Relaxed structures: Pnnm OsP2(101) on P4/nmm LaOF(001)

1 cell of OsP2(101) on 2 of LaOF(001), with [010] along [110]; the film is strained by −2.2% and −2.6% in the plane and +0.2% along its normal. The learned potential PET-MAD placed the film on the substrate, for up to three pairs of terminations. DFT then relaxed up to 6 Å on each side of the interface, with the rest of the substrate held and the rest of the film rigid, and the same atoms of each slab alone.

The interface (16 F, 16 La, 16 O, 18 Os and 36 P atoms), relaxed in r2SCAN+rVV10:
102
Lattice="4.0587 4.0587 0 -4.0587 4.0587 0 0 0 60.48" pbc="T T F"
F -4.033 4.056 7.622
F 0.025 4.056 7.622
La -0.001 2.022 8.979
La -0.001 6.081 8.979
O 2.029 2.029 10.133
O 2.029 6.087 10.133
O -0.001 0.001 10.374
O -0.001 4.059 10.374
La -2.035 4.058 11.513
La 2.024 4.058 11.513
F 0 0 13.173
F -2.029 2.029 13.173
F 2.029 2.029 13.173
F 0 4.059 13.173
La 0 2.029 14.817
La 0 6.088 14.817
O 0 0 16.072
O -2.029 2.029 16.072
O 2.029 2.029 16.072
O 0 4.059 16.072
La -2.029 4.059 17.326
La 2.029 4.059 17.326
F 0 0 18.971
F -2.029 2.029 18.971
F 2.029 2.029 18.971
F 0 4.059 18.971
La 0 2.029 20.615
La 0 6.088 20.615
O 0 0 21.869
O -2.029 2.029 21.869
O 2.029 2.029 21.869
O 0 4.059 21.869
La -2.029 4.059 23.124
La 2.029 4.059 23.124
F 0 0 24.768
F -2.029 2.029 24.768
F 2.029 2.029 24.768
F 0 4.059 24.768
La 0.017 2.047 26.412
La -0.016 6.073 26.412
O -2.005 2.045 27.6
O -0.014 8.095 27.601
O 2.022 2.033 27.73
O -0.001 4.069 27.731
La -2.101 4.034 28.904
La 2.056 4.133 28.904
F 0.045 1.088 30.1
F 0.952 6.048 30.102
P 2.386 2.668 31.777
P -0.626 3.717 31.771
Os 0.358 1.676 32.248
Os 0.368 5.745 32.251
P -2.617 3.694 32.641
P 2.41 4.661 32.643
P 0.379 2.679 34.312
P -0.635 5.722 34.315
Os -2.647 4.69 34.784
Os 1.413 4.691 34.783
P -1.613 2.635 35.219
P 3.468 3.657 35.219
P 1.389 1.67 36.913
P 0.38 4.709 36.92
Os -1.634 3.68 37.343
Os 2.424 3.679 37.343
P -0.601 1.629 37.771
P 0.411 6.715 37.765
P 1.391 3.697 39.466
P -1.658 4.717 39.459
Os -0.623 2.668 39.888
Os -0.623 6.727 39.888
P 0.41 0.618 40.317
P 1.423 5.704 40.31
P 2.402 2.686 42.011
P -0.647 3.706 42.005
Os 0.389 1.657 42.434
Os 0.388 5.715 42.434
P -2.637 3.665 42.863
P 2.434 4.692 42.856
P 0.364 2.694 44.55
P -0.645 5.733 44.557
Os -2.659 4.704 44.979
Os 1.4 4.704 44.98
P -1.625 2.654 45.408
P 3.445 3.681 45.402
P 1.376 1.683 47.096
P 0.366 4.722 47.102
Os -1.647 3.693 47.525
Os 2.411 3.692 47.525
P 0.398 6.728 47.947
P -0.614 1.642 47.954
P 1.371 3.712 49.636
P -1.664 4.733 49.635
Os -0.646 2.701 50.033
Os -0.656 6.754 50.036
P 0.385 0.645 50.469
P 1.401 5.725 50.468
P 2.444 2.624 52.382
P -0.571 3.667 52.377
Os 0.392 1.574 52.493
Os 0.478 5.721 52.491
P -2.653 3.67 52.955
P 2.441 4.708 52.953

The strained slab of Pnnm OsP2(101) alone (18 Os and 36 P atoms), relaxed in r2SCAN+rVV10:
54
Lattice="4.0587 4.0587 0 -4.0587 4.0587 0 0 0 34.56" pbc="T T F"
P 2.378 2.707 6.665
P -0.653 3.734 6.667
Os 0.369 1.776 7.137
Os 0.277 5.743 7.137
P -2.724 3.728 7.383
P 2.384 4.777 7.383
P 0.401 2.688 9.199
P -0.634 5.709 9.2
Os -2.642 4.675 9.64
Os 1.436 4.694 9.64
P -1.609 2.645 10.059
P 3.466 3.661 10.058
P 1.396 1.67 11.761
P 0.386 4.709 11.767
Os -1.628 3.68 12.19
Os 2.431 3.679 12.19
P -0.594 1.629 12.619
P 0.418 6.715 12.612
P 1.398 3.697 14.313
P -1.652 4.717 14.306
Os -0.616 2.668 14.736
Os -0.616 6.727 14.736
P 0.417 0.618 15.164
P 1.429 5.704 15.158
P 2.409 2.686 16.858
P -0.64 3.706 16.852
Os 0.395 1.657 17.281
Os 0.395 5.715 17.281
P -2.63 3.665 17.71
P 2.441 4.692 17.703
P 0.371 2.694 19.397
P -0.638 5.733 19.404
Os -2.652 4.704 19.827
Os 1.407 4.704 19.827
P 3.452 3.681 20.249
P -1.619 2.654 20.255
P 1.383 1.683 21.943
P 0.373 4.722 21.95
Os -1.641 3.693 22.372
Os 2.418 3.692 22.372
P -0.607 1.642 22.801
P 0.405 6.728 22.794
P 1.378 3.712 24.483
P -1.657 4.733 24.482
Os -0.639 2.701 24.88
Os -0.65 6.754 24.883
P 0.391 0.645 25.317
P 1.408 5.725 25.315
P 2.45 2.624 27.23
P -0.565 3.667 27.224
Os 0.399 1.574 27.34
Os 0.484 5.721 27.339
P -2.646 3.67 27.802
P 2.447 4.708 27.8
